Relaxed structures from a DFT study of the gas-phase reaction Zr(N(CH3)2)4 + SiH3NHSiH3 → Zr(N(SiH3)2)(N(CH3)2)3 + HN(CH3)2; second reactant: a molecular model of an imide bridge, surface modeled: silicon nitride

They can include metastable forms and fragments. Learned potentials proposed many of the starting structures.

A free molecule (6 C, 24 H, 4 N, 2 Si and 1 Zr atoms, singlet), relaxed in ωB97X-D3(BJ):
37
pbc="F F F"
Zr 0.19 -0.04 -0.032
C -0.759 -1.363 -2.773
H -1.198 -2.108 -2.092
H -1.58 -0.927 -3.375
H -0.084 -1.9 -3.467
N -0.054 -0.348 -2.022
C 0.578 0.656 -2.859
H 1.371 0.223 -3.501
H 1.052 1.44 -2.237
H -0.152 1.168 -3.514
C 3.292 0.456 -0.404
H 3.713 1.477 -0.494
H 4.094 -0.197 -0.008
H 3.048 0.1 -1.417
N 2.118 0.427 0.443
C 2.39 0.853 1.803
H 2.761 1.895 1.848
H 1.474 0.807 2.418
H 3.143 0.206 2.294
C 0.223 -2.389 2.108
H 0.213 -3.478 1.91
H 1.274 -2.078 2.212
H -0.281 -2.224 3.082
N -0.415 -1.645 1.046
C -1.814 -1.98 0.853
H -1.951 -3.031 0.532
H -2.263 -1.34 0.069
H -2.408 -1.824 1.774
Si -1.647 1.684 2.066
H -3.032 1.211 2.356
H -1.565 3.105 2.505
H -0.721 0.893 2.928
N -1.202 1.466 0.43
Si -2.207 2.055 -0.825
H -3.039 0.98 -1.442
H -1.415 2.683 -1.917
H -3.147 3.088 -0.296

The products' complex (8 C, 31 H, 5 N, 2 Si and 1 Zr atoms, singlet), relaxed in ωB97X-D3(BJ):
47
pbc="F F F"
Zr 0.094 0.015 0.115
C 0.752 0.685 3.17
H -0.343 0.783 3.198
H 1.047 -0.076 3.921
H 1.186 1.651 3.501
N 1.189 0.326 1.841
C 2.629 0.164 1.764
H 2.983 -0.67 2.402
H 3.168 1.077 2.082
H 2.941 -0.057 0.729
C -1.933 -1.477 -2.032
H -2.635 -1.463 -1.186
H -2.504 -1.616 -2.967
H -1.243 -2.318 -1.89
N -1.178 -0.216 -2.029
C -2.058 0.939 -2.253
H -1.459 1.859 -2.257
H -2.614 0.858 -3.204
H -2.782 0.995 -1.43
C 1.535 -2.075 -1.704
H 2.632 -2.221 -1.643
H 1.371 -1.249 -2.416
H 1.112 -2.995 -2.161
N 0.956 -1.783 -0.413
C 1.253 -2.811 0.563
H 0.892 -2.514 1.56
H 2.344 -2.99 0.652
H 0.781 -3.781 0.303
C -2.131 -1.278 1.697
H -1.417 -2.088 1.47
H -2.165 -1.165 2.799
H -3.132 -1.626 1.37
N -1.736 -0.051 1.036
C -2.638 1.045 1.309
H -2.293 1.967 0.816
H -2.711 1.262 2.394
H -3.667 0.836 0.951
Si 0.94 3.023 0.301
H 0.796 4.346 -0.379
H -0.187 2.917 1.269
H 2.214 3.071 1.067
N 0.83 1.757 -0.851
H -0.503 -0.238 -2.787
Si 1.713 1.796 -2.302
H 2.984 1.015 -2.24
H 0.929 1.187 -3.424
H 2.057 3.186 -2.712

The reactants' complex (8 C, 31 H, 5 N, 2 Si and 1 Zr atoms, singlet), relaxed in ωB97X-D3(BJ):
47
pbc="F F F"
Zr -0.078 -0.071 0.23
C -0.006 0.333 3.115
H -0.276 -0.713 2.886
H 0.91 0.313 3.738
H -0.827 0.746 3.734
N 0.185 1.092 1.891
C 0.528 2.468 2.145
H 1.508 2.566 2.655
H -0.225 2.971 2.785
H 0.585 3.046 1.209
C -1.357 1.983 -1.384
H -1.4 2.68 -2.242
H -2.383 1.816 -1.018
H -0.801 2.5 -0.581
N -0.705 0.726 -1.75
C -1.574 -0.034 -2.64
H -1.115 -1.003 -2.884
H -2.555 -0.223 -2.172
H -1.737 0.506 -3.593
C 1.997 -2.211 1.283
H 1.658 -3.195 1.663
H 2.033 -1.511 2.131
H 3.033 -2.336 0.912
N 1.119 -1.711 0.248
C 1.032 -2.595 -0.898
H 0.311 -2.206 -1.638
H 0.693 -3.609 -0.609
H 2.001 -2.692 -1.423
C -3.028 0.017 1.192
H -2.634 1.004 1.485
H -3.861 0.184 0.476
H -3.473 -0.443 2.098
N -1.976 -0.804 0.634
C -2.45 -2.128 0.293
H -1.635 -2.742 -0.122
H -3.266 -2.104 -0.46
H -2.845 -2.665 1.179
Si 1.137 1.038 -2.548
H 2.568 1.286 -3.048
H 1.08 -0.396 -2.964
H 0.496 2.113 -3.377
N 1.596 1.288 -0.794
H 1.494 2.262 -0.526
Si 3.217 0.731 -0.419
H 3.322 0.5 1.045
H 3.471 -0.529 -1.15
H 4.234 1.751 -0.786
